Relaxed structures: amorphous SiO2/HfO2 with an oxide layer of 75% Y and 25% Sn

Each slab has the added oxide between SiO2 below and HfO2 above. Learned potentials melted, quenched and relaxed it. DFT then relaxed only its middle, for up to 12 steps.

A slab (Hf24O109Si24Sn2Y6), relaxed in r2SCAN:
165
Lattice="10.5 0 0 0 10.5 0 0 0 29" pbc="T T F"
O 0.076 7.246 5.046
O 2.615 6.814 5.222
O 3.907 4.44 5.626
O 7.717 6.801 5.575
O 5.443 2.107 5.713
O 1.752 9.341 5.688
O 6.523 4.466 5.763
Si 1.427 7.761 5.797
O 3.986 0.092 5.872
O 5.176 6.732 5.864
Si 9.23 7.217 5.975
Si 3.738 6.014 6.054
O 6.92 10.473 6.058
Si 5.208 3.607 6.189
O 9.103 8.836 6.161
Si 6.545 5.991 6.331
Si 5.449 0.635 6.392
Si 2.524 10.424 6.619
O 1.488 1.186 6.845
Si 8.323 10.082 6.829
O 9.348 0.839 7.03
O 9.539 5.99 7.019
O 10.342 3.313 7.059
O 1.266 7.563 7.414
Si 0.108 1.765 7.54
O 3.376 6.123 7.639
O 5.057 3.62 7.806
Si 10.142 4.735 7.84
O 5.37 0.556 8.011
O 6.45 5.825 7.982
O 2.964 9.984 8.138
O 7.96 9.428 8.255
Si 2.001 6.512 8.41
O 1.083 5.178 8.45
Si 5.653 4.68 8.869
Si 4.172 0.146 9.017
O 9.19 4.311 9.052
O 0.281 1.515 9.156
O 3.686 1.536 9.67
O 6.706 3.912 9.803
O 2.252 7.39 9.752
O 4.474 5.18 9.863
Si 7.962 9.373 9.86
O 9.265 8.401 10.242
O 4.697 9.653 10.183
Si 8.191 4.27 10.292
O 7.787 0.386 10.442
O 1.377 9.906 10.512
Si 0.701 0.898 10.614
O 6.987 8.264 10.668
O 8.21 5.783 10.891
Si 1.817 8.382 10.96
Si 3.385 1.864 11.214
Si 8.302 7.381 11.152
O 1.759 1.95 11.335
O 8.55 3.033 11.285
Si 4.023 4.874 11.392
O 9.948 0.836 11.615
Si 8.414 1.397 11.612
O 4.063 3.232 11.683
O 0.72 7.603 11.8
Si 4.45 9.646 11.798
O 2.595 5.302 11.89
O 3.089 8.671 12.017
O 3.909 0.662 12.154
O 5.217 5.519 12.317
O 8.794 7.465 12.706
O 7.563 1.303 12.95
Si 10.364 6.99 13.024
O 5.454 9.273 12.961
O 10.403 5.381 13.141
Y 1.773 3.931 13.451
O 0.005 2.723 13.76
Si 5.327 5.306 13.902
Y 8.965 4.037 14.288
O 6.87 5.016 14.29
O 0.474 7.72 14.328
Y 6.659 0.063 14.496
O 4.177 4.349 14.502
Y 3.108 9.024 14.507
O 2.446 2.305 14.872
O 5.051 6.649 14.891
O 4.514 0.099 15.172
O 8.89 0.443 15.363
O 1.683 5.175 15.38
Y 0.419 1.5 15.483
O 9.052 6.012 15.497
Hf 7.211 6.758 15.541
O 7.541 8.688 15.486
O 1.651 10.106 15.463
Hf 3.944 1.86 16.034
Sn 0.43 6.634 16.015
Hf 3.497 5.649 16.093
O 2.529 7.537 16.157
O 9.565 3.266 16.276
O 6.055 1.957 16.402
Hf 8.908 9.673 16.768
O 3.684 3.801 17.067
O 10.316 8.145 17.227
O 6.802 6.515 17.355
O 0 0.253 17.616
O 3.059 0.987 17.567
Y 1.8 9.358 17.564
O 0.137 5.622 17.814
O 7.345 10.313 17.853
O 3.861 6.13 18.039
Hf 6.727 2.147 18.232
Hf 9.53 3.821 18.157
O 7.29 4.055 18.217
O 3.744 9.157 18.687
O 0.614 2.85 18.828
O 8.669 2.054 18.888
Sn 3.776 4.188 19.026
O 4.85 2.408 19.139
Hf 7.079 5.958 19.241
O 8.496 7.643 19.227
O 1.668 7.742 19.348
Hf 3.757 0.571 19.401
Hf 10.436 1.116 19.45
Hf 10.39 6.852 19.368
Hf 7.193 9.227 19.544
Hf 3.722 7.357 19.573
O 5.817 7.681 19.617
O 1.825 0.152 19.892
O 2.263 5.041 19.944
O 9.033 5.2 19.853
O 5.354 5.071 19.953
O 8.985 10.171 20.023
O 5.612 10.459 19.98
O 0.21 1.196 21.59
O 3.701 1.196 21.59
O 7.207 1.191 21.588
O 0.213 6.443 21.571
O 3.696 6.444 21.572
O 7.207 6.437 21.569
O 0.208 3.914 21.783
O 3.708 3.915 21.783
O 7.208 3.909 21.774
O 0.211 9.168 21.773
O 3.707 9.168 21.773
O 7.208 9.164 21.766
Hf 1.958 5.031 22.061
Hf 5.459 5.025 22.057
Hf 8.958 5.025 22.057
Hf 1.958 10.287 22.07
Hf 5.459 10.281 22.065
Hf 8.96 10.281 22.066
Hf 0.208 2.444 23.177
Hf 3.708 2.445 23.177
Hf 7.208 2.442 23.173
Hf 0.21 7.691 23.157
Hf 3.707 7.693 23.158
Hf 7.209 7.69 23.152
O 5.459 1.146 23.543
O 8.958 1.144 23.545
O 1.957 6.398 23.536
O 5.457 6.397 23.523
O 8.96 6.394 23.525
O 1.957 1.149 23.553
O 1.958 3.593 23.596
O 5.462 3.591 23.595
O 8.955 3.589 23.595
O 1.959 8.841 23.589
O 5.46 8.837 23.584
O 8.957 8.834 23.583

A slab (Hf24O109Si24Sn2Y6), relaxed in r2SCAN:
165
Lattice="10.5 0 0 0 10.5 0 0 0 29" pbc="T T F"
O 3.533 9.895 5.113
O 1.272 0.677 5.201
O 3.287 2.171 5.168
O 3.229 7.18 5.462
O 9.991 2.781 5.555
Si 2.821 0.724 5.715
O 2.45 4.68 5.679
O 9.232 0.253 5.904
O 5.011 3.895 5.856
Si 0.002 1.269 5.962
O 7.404 2.807 6.012
Si 3.462 3.5 6.075
Si 3.416 8.642 6.143
Si 2.376 6.126 6.373
Si 8.826 3.444 6.483
O 0.836 6.633 6.535
O 8.62 5.064 6.582
Si 6.089 3.212 6.859
O 1.993 8.897 6.939
O 7.237 9.408 7.03
O 4.726 8.61 7.076
Si 8.752 9.887 7.204
O 3.221 0.674 7.322
O 6.768 6.92 7.276
O 9.786 8.64 7.376
O 0.48 1.343 7.522
Si 0.744 7.982 7.465
O 5.498 1.942 7.682
O 3.233 3.182 7.674
Si 7.53 5.58 7.698
Si 6.188 8.374 7.694
O 6.457 4.384 7.911
O 3.021 6.167 7.888
O 9.069 2.975 8.025
Si 3.953 1.817 8.223
O 8.807 0.345 8.523
Si 9.789 1.639 8.582
O 1.207 7.683 8.996
O 8.209 5.778 9.147
Si 2.557 6.814 9.344
O 6.283 8.411 9.319
O 3.894 1.611 9.806
O 3.883 7.584 9.894
O 10.155 1.867 10.104
O 6.901 3.713 10.442
O 6.091 0.303 10.511
Si 7.436 5.241 10.473
Si 5.391 7.595 10.474
O 2.066 5.905 10.575
O 6.059 6.123 10.633
Si 4.831 1.079 11.053
Y 7.677 9.578 11.168
O 8.546 5.134 11.644
Si 9.774 1.753 11.676
O 5.699 8.385 11.831
Si 6.872 3.079 11.942
O 8.358 7.595 11.865
O 9.708 0.143 11.993
O 5.446 2.246 12.023
O 8.253 2.189 12.032
O 3.782 0.358 12.091
Si 1.736 6.102 12.168
O 0.521 2.515 12.337
O 0.171 6.224 12.515
Si 9.073 6.343 12.609
O 2.223 4.656 12.74
O 2.531 7.341 12.827
O 6.61 4.075 13.143
Si 1.529 3.317 13.302
O 7.885 9.592 13.404
Si 3.366 0.858 13.57
O 2.91 2.434 13.562
Si 9.461 10.01 13.585
Y 6.668 7.612 13.663
O 0.069 8.835 13.652
O 8.414 6.287 14.117
O 2.167 10.496 14.175
Sn 1.907 8.479 14.374
Y 5.049 3.586 14.497
O 9.623 0.726 14.616
O 4.676 0.91 14.593
O 0.691 3.619 14.626
O 5.528 5.903 14.79
O 3.962 8.423 15.079
O 1.668 6.803 15.558
O 6.539 8.598 15.685
O 6.702 3.338 15.829
O 3.263 4.634 15.836
Sn 5.028 9.958 15.915
Hf 4.009 6.462 16.033
O 9.518 8.658 16.049
Y 0.539 0.723 16.19
Y 7.338 5.357 16.23
Hf 1.368 4.061 16.406
O 1.645 9.213 16.429
O 2.238 2.139 16.463
Hf 0.249 7.408 16.94
O 6.512 0.2 17.127
O 10.067 2.728 17.112
Hf 7.9 9.043 17.13
Y 7.824 2.061 17.227
O 0.118 5.37 17.333
O 5.545 6.149 17.355
O 8.511 7.032 17.547
O 4.041 0.002 17.619
O 9.156 0.139 17.68
O 3.405 7.384 17.805
O 4.668 3.252 18.03
Hf 3.011 2.214 18.311
O 7.831 3.959 18.255
Hf 2.54 9.143 18.314
O 1.51 0.487 18.63
O 1.598 3.583 18.63
O 0.713 8.382 18.67
O 6.583 8.574 18.852
Hf 10.069 3.731 18.952
Hf 4.988 6.976 19.2
Hf 5.532 0.139 19.291
O 6.627 1.785 19.3
Hf 5.964 3.84 19.393
Hf 10.214 10.488 19.403
Hf 8.259 6.985 19.516
O 6.696 5.825 19.64
O 9.572 1.875 19.791
O 4.051 8.891 19.803
O 4.027 1.414 19.869
O 4.266 5.25 19.862
O 9.416 5.418 19.889
O 9.032 8.886 19.898
O 0.152 0.057 21.508
O 5.4 0.067 21.493
O 0.154 3.558 21.51
O 5.401 3.564 21.494
O 0.153 7.061 21.511
O 5.402 7.065 21.49
O 2.873 0.061 21.689
O 8.126 0.07 21.7
O 2.876 3.564 21.692
O 8.127 3.567 21.699
O 2.873 7.064 21.687
O 8.13 7.068 21.699
Hf 3.993 1.813 21.975
Hf 9.244 1.816 21.994
Hf 3.992 5.316 21.974
Hf 9.245 5.316 21.995
Hf 3.992 8.813 21.972
Hf 9.244 8.819 21.993
Hf 1.411 0.059 23.087
Hf 6.652 0.069 23.082
Hf 1.413 3.56 23.089
Hf 6.654 3.567 23.082
Hf 1.412 7.061 23.089
Hf 6.654 7.068 23.079
O 5.361 5.321 23.448
O 5.361 8.818 23.446
O 0.121 1.81 23.463
O 2.563 1.81 23.506
O 5.363 1.82 23.45
O 7.804 1.82 23.517
O 0.116 5.309 23.468
O 2.559 5.315 23.507
O 7.801 5.318 23.512
O 0.117 8.817 23.466
O 2.561 8.808 23.507
O 7.801 8.82 23.512

A slab (Hf24O109Si24Sn2Y6), relaxed in r2SCAN:
165
Lattice="10.5 0 0 0 10.5 0 0 0 29" pbc="T T F"
O 6.418 1.572 5.154
O 6.151 4.342 5.18
O 4.098 6.416 5.155
O 1.29 6.825 5.199
O 8.534 3.008 5.327
O 9.166 7.465 5.3
O 7.341 9.453 5.461
O 0.769 2.7 5.726
Si 6.956 3.012 5.723
O 6.619 6.899 5.731
O 4.811 10.078 5.719
O 10.021 4.987 5.789
Si 5.498 5.743 5.787
Si 6.309 0.128 5.913
Si 10.364 6.546 5.93
Si 2.75 7.057 5.894
Si 7.791 7.989 6.014
Si 9.867 3.431 6.135
O 2.774 8.665 6.125
O 2.642 0.963 6.184
Si 3.431 10.082 6.548
Si 2.055 2.389 6.682
O 3.116 3.634 6.703
O 5.06 5.32 7.294
O 2.64 6.227 7.288
O 6.863 2.955 7.357
O 6.517 0.387 7.499
O 10.346 6.828 7.541
Si 3.524 4.917 7.647
O 8.091 8.083 7.622
O 9.66 3.035 7.709
O 1.585 2.335 8.24
O 3.594 10.123 8.154
Si 6.589 1.735 8.384
Si 9.029 7.041 8.461
O 8.13 5.674 8.635
O 9.933 0.61 8.744
Si 0.041 2.125 8.682
O 5.13 1.934 9.141
O 3.146 4.776 9.219
O 1.623 9.114 9.489
Si 3.186 9.457 9.549
O 7.697 1.598 9.563
O 9.83 7.585 9.805
O 7.972 9.512 9.85
Si 8.763 0.409 9.878
O 5.96 4.754 10.11
Si 7.333 5.513 10.105
O 0.074 2.647 10.188
Si 0.798 7.997 10.395
Si 4.321 1.766 10.537
O 1.793 6.76 10.524
O 3.963 8.34 10.473
O 3.881 0.116 10.603
O 2.807 2.337 10.562
O 7.16 7.123 10.559
Si 2.661 5.38 10.674
Si 1.397 2.832 11.122
Si 7.462 8.587 11.091
O 1.389 4.457 11.22
O 9.453 0.45 11.35
O 8.174 4.821 11.314
O 6.129 9.353 11.616
Si 4.529 9.349 11.666
O 3.748 5.261 11.79
O 0.534 8.806 11.782
O 5.12 2.057 11.864
Y 5.657 4.369 12.279
O 8.484 8.752 12.356
Si 9.808 9.706 12.355
O 0.87 2.342 12.517
Y 9.835 4.485 12.551
O 4.101 9.772 13.107
O 5.87 5.96 13.709
O 9.758 6.187 13.685
O 10.138 10.349 13.814
Y 5.604 0.752 13.989
O 9.261 2.997 14.076
O 5.907 2.937 14.244
Sn 0.348 1.831 14.384
O 2.127 2.248 14.898
O 7.523 0.525 14.985
Si 6.099 5.95 15.283
Y 3.929 3.081 15.501
O 7.572 5.169 15.556
Hf 9.302 6.252 15.552
Y 7.725 2.902 15.722
Sn 8.995 9.989 15.716
O 4.822 1.189 15.934
O 9.84 8.242 15.968
O 10.059 1.149 16.1
O 10.388 4.802 16.129
O 5.035 4.952 16.072
O 6.175 7.345 16.082
O 6.335 2.929 17.661
O 6.379 10.127 17.745
O 3.751 3.045 17.759
O 8.966 2.966 17.795
O 9.034 6.479 17.808
Y 5.093 8.313 17.78
O 8.974 9.978 17.791
O 3.746 10.06 17.846
O 1.033 2.938 17.925
O 1.086 6.541 17.885
O 0.992 9.975 17.908
Hf 5.092 1.141 18.022
O 3.979 6.381 17.991
Hf 5.006 4.644 18.145
Hf 10.443 1.247 18.232
Hf 10.493 4.709 18.153
Hf 10.469 8.227 18.205
O 6.676 4.924 19.228
Hf 7.705 2.978 19.342
O 6.699 8.085 19.29
Hf 7.639 9.996 19.35
Hf 2.481 2.948 19.428
Hf 2.547 6.542 19.411
Hf 2.513 9.964 19.406
Hf 7.905 6.519 19.461
O 6.597 1.27 19.597
O 1.457 4.75 19.615
O 1.371 1.216 19.707
O 1.373 8.236 19.683
O 9.121 1.227 19.8
O 3.913 1.288 19.796
O 9.176 4.705 19.834
O 9.198 8.254 19.83
O 3.957 4.604 19.88
O 3.878 8.264 19.851
O 2.768 2.981 21.511
O 8.018 2.981 21.514
O 2.768 6.483 21.511
O 8.018 6.482 21.513
O 2.769 9.981 21.51
O 8.018 9.979 21.512
O 0.045 2.978 21.713
O 5.297 2.98 21.709
O 0.046 6.478 21.711
O 5.297 6.479 21.708
O 0.047 9.978 21.71
O 5.296 9.98 21.707
Hf 4.185 1.231 21.995
Hf 9.435 1.226 21.998
Hf 4.185 4.731 21.994
Hf 9.434 4.727 21.999
Hf 4.184 8.23 21.993
Hf 9.434 8.227 21.998
Hf 1.521 2.978 23.098
Hf 6.771 2.979 23.098
Hf 1.522 6.477 23.098
Hf 6.771 6.479 23.098
Hf 1.523 9.976 23.097
Hf 6.77 9.979 23.097
O 0.377 1.226 23.523
O 2.818 1.229 23.467
O 5.625 1.23 23.52
O 8.067 1.228 23.471
O 0.376 4.728 23.526
O 2.817 4.73 23.466
O 5.626 4.731 23.522
O 8.066 4.731 23.472
O 0.378 8.227 23.523
O 2.818 8.23 23.469
O 5.626 8.23 23.52
O 8.067 8.23 23.473

A slab (Hf24O109Si24Sn2Y6), relaxed in r2SCAN:
165
Lattice="10.5 0 0 0 10.5 0 0 0 29" pbc="T T F"
O 5.259 4.156 5.226
O 2.559 4.74 5.157
O 4.433 6.752 5.17
O 10.474 4.151 5.494
Si 4.066 5.213 5.604
O 2.59 8.597 5.603
O 5.955 1.586 5.711
O 5.133 9.379 5.666
O 7.864 3.404 5.904
O 10.284 9.016 5.881
Si 4.122 8.143 6.01
Si 6.244 3.152 6.091
Si 1.242 4.993 6.108
O 0.971 6.608 6.14
O 7.634 10.082 6.168
Si 6.064 0.06 6.325
Si 1.165 8.214 6.311
Si 9.262 3.897 6.569
Si 8.955 9.348 6.807
O 3.843 5.244 7.204
O 9.126 5.378 7.21
O 8.441 7.936 7.381
O 5.896 3.523 7.637
O 4.256 7.725 7.608
O 1.379 4.453 7.66
O 5.434 0.229 7.825
O 9.848 2.943 7.783
O 1.408 8.662 7.844
O 6.817 6.023 7.984
O 9.446 10.3 8.021
Si 8.358 6.497 8.061
Si 3.867 6.323 8.397
Si 6.134 4.733 8.698
Si 0.545 3.571 8.757
Si 5.666 0.937 9.241
O 7.276 1.219 9.201
O 1.721 2.517 9.245
O 2.527 6.728 9.223
Si 1.967 8.307 9.322
Si 8.684 0.362 9.373
O 4.518 2.151 9.446
O 4.849 5.472 9.385
O 3.256 9.29 9.474
O 9.057 6.513 9.562
O 7.053 4.139 9.877
O 10.459 4.335 10.018
Si 3.035 2.274 10.15
O 9.626 1.39 10.242
O 8.336 9.583 10.309
O 5.324 10.416 10.444
O 1.044 8.555 10.584
Si 9.778 5.638 10.738
Si 3.815 9.946 10.815
O 2.963 0.879 11.036
O 2.972 3.376 11.377
Si 7.356 4.101 11.454
O 0.531 6.128 11.675
Si 9.268 1.762 11.799
O 8.613 5.108 11.758
O 3.779 6.22 11.826
O 7.852 2.631 11.907
Si 8.328 9.41 11.937
Sn 2.222 5.131 12.109
O 3.615 9.02 12.102
O 6.075 4.484 12.337
O 6.78 9.221 12.42
O 8.89 0.357 12.536
O 9.289 8.286 12.494
O 10.295 2.639 12.635
Y 0.892 8.579 12.736
O 5.161 0.783 13.205
Y 3.337 1.835 13.206
Sn 4.124 7.472 13.326
O 1.703 0.153 13.485
Si 6 10.007 13.609
O 1.91 4.426 13.91
Si 5.775 4.657 13.934
O 2.292 7.17 14.014
Y 9.238 3.552 14.333
O 4.695 3.498 14.356
O 5.116 6.078 14.366
O 5.053 8.888 14.414
O 7.274 4.755 14.635
O 7.103 10.223 14.791
O 10.419 6.722 14.9
Hf 1.319 0.453 15.348
O 2.819 1.858 15.294
O 10.101 9.68 15.251
Hf 1.508 5.723 15.432
O 7.474 7.453 15.432
O 10.173 1.782 15.452
O 7.623 2.361 15.567
Hf 8.566 0.533 15.883
O 10.455 4.325 15.992
Hf 9.271 7.89 15.984
O 2.406 9.473 16.079
Hf 3.861 3.237 16.313
Hf 7.049 5.694 16.516
Y 6.098 8.945 16.46
O 5.649 4.189 16.714
O 2.469 4.477 16.97
O 2.068 7.059 17.11
O 8.511 9.385 17.221
O 6.514 0.461 17.302
Hf 6.792 2.567 17.388
Hf 10.418 2.87 17.418
O 8.812 6.516 17.427
O 5.709 6.913 17.361
Si 2.53 8.606 17.416
O 1.372 1.511 17.533
O 8.804 1.641 17.702
O 4.719 2.061 17.686
O 7.864 4.242 17.927
O 4.07 8.957 17.988
O 1.466 9.156 18.53
O 10.473 4.196 18.894
Hf 5.182 0.464 19.045
Y 1.719 5.683 19.028
Hf 8.848 5.527 19.248
Hf 5.306 7.46 19.232
O 6.293 9.226 19.212
Y 8.37 10.473 19.155
Hf 1.585 0.456 19.261
O 6.781 1.516 19.65
O 3.395 1.128 19.746
O 7.023 6.53 19.742
O 3.5 6.748 19.727
O 10.399 6.685 19.73
O 10.329 1.123 19.759
O 1.665 0.084 21.387
O 5.163 0.085 21.386
O 8.666 0.085 21.387
O 1.663 5.335 21.385
O 5.165 5.336 21.385
O 8.666 5.335 21.384
O 1.665 2.61 21.579
O 5.165 2.61 21.581
O 8.662 2.611 21.578
O 1.664 7.862 21.577
O 5.164 7.862 21.58
O 8.664 7.861 21.578
Hf 3.414 1.495 21.869
Hf 6.913 1.496 21.87
Hf 10.413 1.495 21.868
Hf 3.413 6.746 21.867
Hf 6.913 6.746 21.868
Hf 10.413 6.746 21.867
Hf 1.665 4.081 22.968
Hf 5.165 4.082 22.968
Hf 8.664 4.082 22.968
Hf 1.664 9.331 22.969
Hf 5.165 9.332 22.97
Hf 8.665 9.331 22.97
O 3.414 0.125 23.345
O 6.914 0.124 23.344
O 10.415 0.126 23.344
O 3.413 5.376 23.341
O 6.916 5.375 23.341
O 10.413 5.376 23.341
O 3.414 2.934 23.394
O 6.913 2.934 23.397
O 10.413 2.934 23.391
O 3.413 8.184 23.393
O 6.915 8.183 23.395
O 10.415 8.183 23.393

A slab (Hf24O109Si24Sn2Y6), relaxed in r2SCAN:
165
Lattice="10.5 0 0 0 10.5 0 0 0 29" pbc="T T F"
O 8.712 0.802 5.151
O 3.571 0.845 5.318
O 0.924 1.578 5.265
O 3.072 6.178 5.306
O 9.361 3.34 5.393
O 2.744 3.464 5.406
O 6.132 10.405 5.549
O 8.337 8.736 5.592
Si 9.87 1.815 5.73
O 0.664 5.128 5.714
Si 2.43 1.911 5.835
O 8.807 6.131 5.802
O 4.128 8.732 5.776
Si 7.721 10.218 5.894
Si 2.249 4.91 5.955
Si 9.651 4.77 6.136
Si 4.583 10.281 6.075
Si 3.612 7.319 6.363
Si 8.448 7.494 6.632
O 4.711 6.505 7.241
O 9.931 1.533 7.334
O 7.008 7.413 7.326
O 2.352 7.602 7.372
O 2.51 1.845 7.462
O 7.852 10.403 7.507
O 2.392 4.998 7.58
O 4.439 0.126 7.678
O 9.295 4.494 7.709
O 9.434 7.773 7.91
O 7.606 2.42 8.003
O 6.715 4.896 8.091
Si 6.062 6.389 8.101
Si 8.604 1.15 8.188
Si 2.115 6.365 8.411
Si 3.667 1.329 8.48
Si 7.96 3.932 8.461
O 4.771 2.489 8.856
O 0.695 6.384 9.123
Si 9.941 7.369 9.382
O 5.723 7.05 9.539
O 3.164 6.255 9.615
O 9.011 1.019 9.762
O 3.418 0.999 10.074
O 8.202 3.924 10.056
O 10.436 8.738 10.104
Si 4.87 1.793 10.361
O 8.964 6.634 10.401
Si 4.423 6.735 10.446
O 6.007 0.618 10.452
Si 9.579 1.472 11.222
O 4.944 5.497 11.33
O 3.914 8.031 11.26
O 10.309 2.903 11.518
O 5.035 2.809 11.572
Si 10.212 9.169 11.646
O 0.021 0.265 11.713
Y 9.107 4.998 11.659
Sn 6.845 10.063 11.809
O 8.551 9.027 12.029
O 8.178 1.387 12.196
Si 4.772 4.243 12.3
O 6.038 8.336 12.533
O 0.65 5.207 12.666
O 0.499 8.343 12.742
Sn 1.464 3.462 12.769
Si 4.353 8.403 12.784
O 3.313 4.253 12.959
O 6.056 4.479 13.321
O 4.005 9.866 13.259
O 1.875 1.753 13.396
O 3.729 7.251 13.758
O 7.087 10.315 13.807
Si 7.974 1.192 13.869
O 8.874 6.537 13.884
Hf 7.743 8.187 14.031
Y 1.42 7.055 14.181
O 8.545 4.185 14.44
O 6.918 2.25 14.452
Si 6.939 3.854 14.547
O 9.322 1.044 14.647
Y 2.817 0.457 14.768
Si 9.198 5.546 15.212
O 6.319 7.752 15.255
O 0.302 5.468 15.431
O 4.299 1.833 15.464
O 8.781 8.79 15.548
O 1.174 8.958 15.524
Y 4.692 6.28 15.555
O 6.282 4.517 15.833
O 3.572 4.428 15.949
Hf 10.129 10.297 16.018
O 1.163 1.117 16.119
O 2.776 6.947 16.361
Si 4.15 3.018 16.481
O 8.384 5.894 16.574
Y 7.179 8.464 17.268
Y 1.695 4.86 17.398
O 8.485 0.017 17.465
Hf 1.885 8.346 17.503
O 2.977 2.782 17.631
O 5.401 3.037 17.646
O 3.016 10.167 17.584
O 5.734 6.521 17.67
O 8.037 3.03 17.795
O 5.831 10.165 17.811
O 0.415 3.039 17.884
Hf 7.002 4.792 17.857
O 0.634 6.774 17.87
O 0.435 9.929 17.9
Hf 1.65 1.264 18.125
Hf 7.053 1.322 18.243
O 3.312 4.966 19.04
O 3.275 8.095 18.996
O 8.548 8.209 18.951
O 8.492 5.089 19.174
Hf 4.369 10.006 19.214
Hf 9.589 3.194 19.313
Hf 4.213 3.081 19.406
Hf 4.571 6.584 19.373
Hf 9.858 6.65 19.381
Hf 9.555 10.002 19.392
O 3.185 1.282 19.588
O 8.393 1.28 19.688
O 5.799 4.738 19.715
O 0.412 1.269 19.781
O 5.692 1.423 19.773
O 0.422 4.832 19.821
O 5.649 8.348 19.835
O 0.423 8.406 19.915
O 4.538 3.077 21.456
O 9.793 3.095 21.456
O 4.544 6.566 21.462
O 9.796 6.595 21.454
O 4.537 10.089 21.465
O 9.79 10.084 21.464
O 7.067 3.086 21.643
O 7.069 6.582 21.645
O 1.815 3.088 21.657
O 1.823 6.589 21.654
O 1.816 10.085 21.67
O 7.062 10.087 21.659
Hf 0.704 1.338 21.948
Hf 5.946 1.338 21.946
Hf 0.703 4.841 21.941
Hf 5.947 4.832 21.94
Hf 5.955 8.332 21.943
Hf 0.703 8.336 21.953
Hf 3.287 3.084 23.045
Hf 8.531 3.09 23.036
Hf 3.287 6.58 23.047
Hf 8.537 6.586 23.036
Hf 8.534 10.088 23.044
Hf 3.288 10.084 23.053
O 4.577 1.337 23.422
O 9.823 1.344 23.41
O 4.577 4.824 23.416
O 9.824 4.845 23.407
O 4.579 8.328 23.41
O 9.826 8.337 23.419
O 2.136 1.339 23.478
O 7.384 1.343 23.469
O 2.134 4.838 23.474
O 7.382 4.837 23.465
O 2.138 8.33 23.483
O 7.388 8.334 23.468

A slab (Hf24O109Si24Sn2Y6), relaxed in r2SCAN:
165
Lattice="10.5 0 0 0 10.5 0 0 0 29" pbc="T T F"
O 4.519 5.859 5.045
O 4.384 8.617 5.146
O 6.736 7.377 5.184
O 4.951 3.143 5.379
O 8.844 5.83 5.522
O 5.227 0.574 5.581
Si 5.155 7.275 5.568
O 8.979 3.137 5.721
O 2.621 10.382 5.834
O 0.638 4.596 5.978
Si 4.517 4.554 6.036
Si 8.043 7.101 6.119
Si 4.161 9.939 6.053
O 8.569 0.456 6.227
Si 9.541 4.578 6.238
O 9.036 8.365 6.181
O 1.422 2.11 6.289
Si 5.426 1.963 6.396
Si 8.461 1.982 6.743
O 3.075 4.313 6.729
Si 1.624 3.633 6.843
Si 1.598 0.597 6.869
O 6.899 2.22 6.962
Si 9.264 9.726 7.017
O 5.689 4.797 7.143
O 0.322 10.137 7.062
O 5.017 7.252 7.194
O 7.51 6.721 7.616
O 4.37 9.854 7.693
O 4.508 1.939 7.75
O 9.303 4.631 7.871
Si 6.006 6.187 7.915
O 9.339 2.092 8.124
O 2.257 0.732 8.348
O 1.1 3.578 8.396
Si 3.866 0.668 8.534
O 8.564 9.489 8.485
Si 10.008 3.449 8.756
O 5.84 6.034 9.513
O 4.249 0.78 10.044
Si 8.648 9.629 10.119
O 9.97 3.687 10.347
O 0.98 6.137 10.38
O 9.91 0.147 10.466
O 1.1 8.769 10.573
O 7.24 10.341 10.624
Si 5.747 5.167 10.887
O 8.764 8.186 10.911
O 4.231 4.582 10.953
Si 0.429 4.816 11.141
O 6.902 4.109 11.151
Si 1.638 7.396 11.241
Si 0.658 10.11 11.401
Si 3.655 0.888 11.526
O 3.205 7.423 11.451
O 2.14 0.347 11.595
O 1.718 4.05 11.689
Si 6.644 0.085 12.131
O 3.678 2.354 12.117
Si 3.271 3.905 12.051
O 4.939 0.076 12.211
O 9.751 5.263 12.167
O 5.827 6.226 12.19
Y 8.424 3.279 12.465
Sn 9.285 7.207 12.568
O 0.848 7.32 12.704
Y 4.715 8.285 12.703
O 7.404 1.31 12.857
O 0.01 9.899 12.852
O 6.892 9.277 13.045
O 10.285 2.558 13.184
O 3.489 4.487 13.553
O 7.944 6.083 13.73
Si 6.343 5.959 13.759
O 3.449 8.976 14.218
O 9.299 8.187 14.289
O 5.949 4.496 14.37
O 5.537 7.125 14.512
Y 1.247 8.892 14.487
Y 8.446 10.271 14.53
Si 0.255 2.031 14.64
O 1.345 0.764 14.761
Si 4.448 3.909 14.766
O 4.507 2.333 14.912
O 9.4 1.479 15.347
O 1.16 3.218 15.405
O 2.311 6.932 15.462
Y 2.913 1.493 16.025
Hf 1.552 5.198 16.01
O 10.282 5.974 15.992
Y 4.142 7.909 15.981
O 3.729 4.522 16.112
Hf 8.844 7.27 16.072
O 10.445 8.964 16.348
O 7.542 9.158 16.325
O 7.58 5.836 16.623
O 3.586 10.008 16.791
O 2.571 2.626 17.929
Hf 7.032 4.532 17.937
O 1.96 5.363 17.962
O 5.217 5.782 17.994
O 5.444 3.166 18.121
O 8.515 3.194 18.071
O 8.931 7.828 18.14
O 5.3 8.492 18.209
Hf 3.728 4.377 18.331
O 1.947 8.088 18.277
Sn 0.136 9.226 18.288
Hf 7.292 9.361 18.291
Hf 3.397 9.533 18.693
O 1.518 0.116 18.778
O 9.106 10.489 18.767
O 6.671 0.634 18.917
Hf 8.786 1.92 19.49
O 7.261 5.666 19.582
Hf 2.014 1.85 19.663
Hf 5.423 1.927 19.73
Hf 1.798 6.635 19.696
Hf 5.36 6.961 19.651
O 3.821 0.631 19.77
Hf 8.971 6.716 19.846
O 0.071 5.638 19.856
O 3.623 5.731 19.909
O 0.138 2.537 20.065
O 0.112 8.238 20.137
O 7.152 8.235 20.109
O 3.656 3.139 20.179
O 3.716 8.219 20.23
O 7.144 2.897 20.286
O 1.908 7.064 21.827
O 5.401 7.059 21.831
O 8.9 7.06 21.828
O 1.911 1.807 21.852
O 5.404 1.805 21.853
O 8.898 1.805 21.854
O 1.908 4.334 22.037
O 5.403 4.332 22.047
O 8.904 4.331 22.043
O 1.91 9.591 22.025
O 5.413 9.588 22.028
O 8.908 9.589 22.026
Hf 0.156 3.219 22.335
Hf 3.655 3.216 22.339
Hf 7.153 3.218 22.34
Hf 0.159 8.474 22.305
Hf 3.66 8.471 22.307
Hf 7.158 8.47 22.31
Hf 1.911 0.55 23.429
Hf 5.411 0.55 23.432
Hf 8.908 0.549 23.431
Hf 1.907 5.812 23.416
Hf 5.404 5.812 23.423
Hf 8.905 5.812 23.418
O 0.158 1.845 23.805
O 3.657 1.844 23.814
O 7.153 1.846 23.815
O 0.155 7.104 23.777
O 3.653 7.104 23.785
O 7.153 7.104 23.786
O 0.16 9.901 23.843
O 3.661 9.9 23.843
O 7.162 9.901 23.849
O 0.158 4.664 23.852
O 3.652 4.662 23.86
O 7.156 4.664 23.858
